Relaxed surfaces of Bi2Ag37 (P-3)

Miller indices refer to the conventional cell with roughly a = 5.0 Å, c = 32.3 Å. A slab's termination, or an adsorbate's site, needn't be the most stable one. Unless it was free, the lattice is the bulk crystal's, which may come from another functional.

A (0001) slab (37 Ag and 2 Bi atoms), relaxed in r2SCAN:
39
Lattice="5.0342 0 0 -2.5171 4.3598 0 0 0 44.3681" pbc="T T F"
Bi 0 2.907 7.334
Ag 0 0 8.021
Ag 2.517 1.453 8.022
Ag -0.827 1.475 10.365
Ag 1.653 2.907 10.365
Ag -0.827 4.338 10.365
Ag 3.359 0.008 12.713
Ag 0.844 1.447 12.713
Ag 3.348 2.905 12.713
Ag 0 0 15.087
Ag 2.517 1.453 15.091
Ag 0 2.907 15.065
Ag -0.836 1.458 17.449
Ag 1.672 2.907 17.449
Ag -0.837 4.355 17.449
Ag 3.357 0.004 19.817
Ag 0.842 1.45 19.817
Ag 3.352 2.905 19.817
Ag 0 0 22.184
Ag 2.517 1.453 22.193
Ag 0 2.907 22.175
Ag -0.835 1.455 24.551
Ag 1.675 2.91 24.551
Ag -0.84 4.355 24.551
Ag 3.354 0.005 26.919
Ag 0.845 1.453 26.919
Ag 3.353 2.902 26.919
Ag 0 0 29.281
Ag 2.517 1.453 29.303
Ag 0 2.907 29.277
Ag -0.831 1.455 31.655
Ag 1.673 2.913 31.655
Ag -0.842 4.352 31.655
Ag 3.344 0.021 34.003
Ag 0.864 1.453 34.003
Ag 3.344 2.885 34.003
Ag 0 0 36.347
Ag 0 2.907 36.346
Bi 2.517 1.453 37.034

A (0001) slab with S added as an adsorbate (111 Ag, 6 Bi and 1 S atoms), relaxed in r2SCAN with the first 63 atoms held:
118
Lattice="0 8.7196 0 -7.5514 4.3598 0 0 0 44.3681" pbc="T T F"
Bi -5.034 2.907 6.084
Bi 0 2.907 6.084
Bi -2.517 7.266 6.084
Ag 0 0 6.771
Ag -2.517 1.453 6.772
Ag -2.517 4.36 6.771
Ag -5.034 5.813 6.772
Ag 0 5.813 6.772
Ag -5.034 8.72 6.771
Ag -0.827 1.475 9.115
Ag -3.381 2.907 9.115
Ag -5.861 4.338 9.115
Ag -0.827 4.338 9.115
Ag -3.344 5.834 9.115
Ag -5.898 7.266 9.115
Ag -0.864 7.266 9.115
Ag -3.344 8.698 9.115
Ag -5.861 10.194 9.115
Ag -1.686 2.905 11.463
Ag -4.192 4.367 11.463
Ag -6.707 5.807 11.463
Ag -1.673 5.807 11.463
Ag -4.203 7.265 11.463
Ag -6.71 8.727 11.463
Ag -1.675 8.727 11.463
Ag -4.19 10.167 11.463
Ag -6.72 11.625 11.463
Ag 0 0 13.837
Ag -2.517 1.453 13.841
Ag -5.034 2.907 13.815
Ag 0 2.907 13.815
Ag -2.517 4.36 13.837
Ag -5.034 5.813 13.841
Ag 0 5.813 13.841
Ag -2.517 7.266 13.815
Ag -5.034 8.72 13.837
Ag -0.836 1.458 16.199
Ag -3.362 2.907 16.199
Ag -5.871 4.355 16.199
Ag -0.837 4.355 16.199
Ag -3.353 5.818 16.199
Ag -5.879 7.267 16.199
Ag -0.845 7.267 16.199
Ag -3.354 8.715 16.199
Ag -5.87 10.177 16.199
Ag -1.682 2.905 18.567
Ag -4.194 4.364 18.567
Ag -6.709 5.81 18.567
Ag -1.675 5.81 18.567
Ag -4.2 7.265 18.567
Ag -6.711 8.724 18.567
Ag -1.677 8.724 18.567
Ag -4.192 10.17 18.567
Ag -6.717 11.625 18.567
Ag 0 0 20.934
Ag -2.517 1.453 20.943
Ag -5.034 2.907 20.925
Ag 0 2.907 20.925
Ag -2.517 4.36 20.934
Ag -5.034 5.813 20.943
Ag 0 5.813 20.943
Ag -2.517 7.266 20.925
Ag -5.034 8.72 20.934
Ag -0.835 1.456 23.315
Ag -3.358 2.908 23.316
Ag -5.872 4.357 23.314
Ag -0.838 4.357 23.315
Ag -3.354 5.816 23.314
Ag -5.875 7.266 23.316
Ag -0.841 7.267 23.314
Ag -3.355 8.716 23.316
Ag -5.871 10.176 23.314
Ag -1.68 2.905 25.695
Ag -4.196 4.366 25.696
Ag -6.708 5.813 25.697
Ag -1.675 5.815 25.695
Ag -4.196 7.264 25.697
Ag -6.713 8.724 25.689
Ag -1.678 8.725 25.693
Ag -4.19 10.174 25.694
Ag -6.715 11.626 25.695
Ag -0.001 0.001 28.074
Ag -2.518 1.459 28.086
Ag -5.033 2.91 28.072
Ag -2.517 4.363 28.076
Ag -5.032 5.814 28.089
Ag -7.55 7.271 28.061
Ag -2.514 7.269 28.07
Ag -5.035 8.722 28.065
Ag -7.548 10.171 28.08
Ag -0.839 1.467 30.446
Ag -5.875 7.273 30.447
Ag -0.833 7.26 30.449
Ag -3.362 8.728 30.446
Ag -3.365 2.926 30.469
Ag -5.874 4.357 30.462
Ag -0.839 4.353 30.46
Ag -3.348 5.816 30.461
Ag -5.863 10.174 30.458
Ag -1.71 2.889 32.833
Ag -6.711 5.83 32.79
Ag -1.646 5.792 32.818
Ag -4.202 7.275 32.792
Ag -6.712 8.727 32.81
Ag -1.674 8.719 32.764
Ag -4.158 10.196 32.831
Ag -6.705 11.592 32.818
Ag -4.221 4.414 32.869
Ag -0.006 2.93 35.127
Ag -7.551 4.368 35.101
Ag -2.514 7.275 35.1
Ag -5.04 8.742 35.128
Ag -2.444 4.415 35.176
Ag -5.108 11.596 35.17
Bi -2.535 1.496 35.842
Bi -5.031 5.817 35.785
Bi -0.006 5.84 35.924
S -3.77 3.62 37.235

A (0001) slab with S added as an adsorbate (111 Ag, 6 Bi and 1 S atoms), relaxed in r2SCAN with the first 63 atoms held:
118
Lattice="0 8.7196 0 -7.5514 4.3598 0 0 0 44.3681" pbc="T T F"
Bi -5.034 2.907 6.084
Bi 0 2.907 6.084
Bi -2.517 7.266 6.084
Ag 0 0 6.771
Ag -2.517 1.453 6.772
Ag -2.517 4.36 6.771
Ag -5.034 5.813 6.772
Ag 0 5.813 6.772
Ag -5.034 8.72 6.771
Ag -0.827 1.475 9.115
Ag -3.381 2.907 9.115
Ag -5.861 4.338 9.115
Ag -0.827 4.338 9.115
Ag -3.344 5.834 9.115
Ag -5.898 7.266 9.115
Ag -0.864 7.266 9.115
Ag -3.344 8.698 9.115
Ag -5.861 10.194 9.115
Ag -1.686 2.905 11.463
Ag -4.192 4.367 11.463
Ag -6.707 5.807 11.463
Ag -1.673 5.807 11.463
Ag -4.203 7.265 11.463
Ag -6.71 8.727 11.463
Ag -1.675 8.727 11.463
Ag -4.19 10.167 11.463
Ag -6.72 11.625 11.463
Ag 0 0 13.837
Ag -2.517 1.453 13.841
Ag -5.034 2.907 13.815
Ag 0 2.907 13.815
Ag -2.517 4.36 13.837
Ag -5.034 5.813 13.841
Ag 0 5.813 13.841
Ag -2.517 7.266 13.815
Ag -5.034 8.72 13.837
Ag -0.836 1.458 16.199
Ag -3.362 2.907 16.199
Ag -5.871 4.355 16.199
Ag -0.837 4.355 16.199
Ag -3.353 5.818 16.199
Ag -5.879 7.267 16.199
Ag -0.845 7.267 16.199
Ag -3.354 8.715 16.199
Ag -5.87 10.177 16.199
Ag -1.682 2.905 18.567
Ag -4.194 4.364 18.567
Ag -6.709 5.81 18.567
Ag -1.675 5.81 18.567
Ag -4.2 7.265 18.567
Ag -6.711 8.724 18.567
Ag -1.677 8.724 18.567
Ag -4.192 10.17 18.567
Ag -6.717 11.625 18.567
Ag 0 0 20.934
Ag -2.517 1.453 20.943
Ag -5.034 2.907 20.925
Ag 0 2.907 20.925
Ag -2.517 4.36 20.934
Ag -5.034 5.813 20.943
Ag 0 5.813 20.943
Ag -2.517 7.266 20.925
Ag -5.034 8.72 20.934
Ag -0.836 1.456 23.317
Ag -3.36 2.907 23.315
Ag -5.872 4.356 23.317
Ag -0.838 4.356 23.315
Ag -3.354 5.816 23.315
Ag -5.878 7.267 23.31
Ag -0.843 7.267 23.317
Ag -3.354 8.715 23.31
Ag -5.871 10.177 23.31
Ag -1.682 2.906 25.694
Ag -4.194 4.364 25.694
Ag -6.708 5.813 25.695
Ag -1.676 5.81 25.694
Ag -4.199 7.265 25.688
Ag -6.712 8.724 25.688
Ag -1.68 8.724 25.695
Ag -4.192 10.17 25.688
Ag -6.715 11.622 25.695
Ag 0 0 28.072
Ag -2.519 1.458 28.081
Ag -5.029 2.906 28.059
Ag -0.002 2.911 28.059
Ag -2.517 4.36 28.083
Ag -5.029 5.812 28.081
Ag -0.004 5.809 28.081
Ag -2.52 7.262 28.059
Ag -5.034 8.72 28.059
Ag -0.836 1.466 30.444
Ag -5.863 4.35 30.444
Ag -5.876 7.271 30.429
Ag -0.852 7.262 30.444
Ag -3.359 8.715 30.429
Ag -5.868 10.173 30.429
Ag -3.357 2.914 30.477
Ag -0.845 4.355 30.477
Ag -3.349 5.81 30.477
Ag -6.67 5.833 32.772
Ag -4.204 7.261 32.798
Ag -6.712 8.73 32.798
Ag -1.716 8.746 32.772
Ag -4.187 10.168 32.798
Ag -6.716 11.58 32.772
Ag -1.699 2.889 32.862
Ag -4.2 4.387 32.862
Ag -1.652 5.804 32.862
Ag 0 0 34.932
Ag -2.585 7.235 35.124
Ag -7.545 7.341 35.124
Ag -4.973 11.583 35.124
Ag -2.517 4.36 35.226
Ag -5.034 8.72 35.176
Bi -2.389 1.378 35.945
Bi -5.163 5.739 35.945
Bi 0.001 5.962 35.945
S 0 0 37.396
